Relaxed crystal structures

Ti4N5 (I4/m), relaxed in PBE:
{"group": "I4/m", "cell": {"a": 6.673, "c": 4.153}, "sites": [["Ti", "8h", 0.3961, 0.2103, 0], ["N", "8h", 0.3132, 0.8917, 0], ["N", "2b", 0, 0, 0.5]]}

Ti4N5 (Cmcm), relaxed in r2SCAN:
{"group": "Cmcm", "cell": {"a": 2.876, "b": 9.734, "c": 12.552}, "sites": [["Ti", "4a", 0, 0, 0], ["Ti", "8f", 0, 0.2587, 0.1147], ["Ti", "4c", 0, 0.5046, 0.25], ["N", "4c", 0, 0.1591, 0.25], ["N", "8f", 0, 0.3635, 0.5472], ["N", "8f", 0, 0.0956, 0.6488]]}

Ti4N5 (C2/m), relaxed in r2SCAN:
{"group": "C2/m", "cell": {"a": 9.909, "b": 2.961, "c": 7.431, "beta": 121.45}, "sites": [["Ti", "4i", 0.7718, 0, 0.1833], ["Ti", "4i", 0.5853, 0, 0.3815], ["N", "4i", 0.1958, 0, 0.3068], ["N", "4i", 0.3819, 0, 0.1172], ["N", "2c", 0, 0, 0.5]]}

Ti4N5 (C2/m), relaxed in PBE:
{"group": "C2/m", "cell": {"a": 9.945, "b": 2.971, "c": 7.455, "beta": 121.39}, "sites": [["Ti", "4i", 0.7727, 0, 0.1839], ["Ti", "4i", 0.5854, 0, 0.3815], ["N", "4i", 0.1953, 0, 0.306], ["N", "4i", 0.3826, 0, 0.1165], ["N", "2c", 0, 0, 0.5]]}
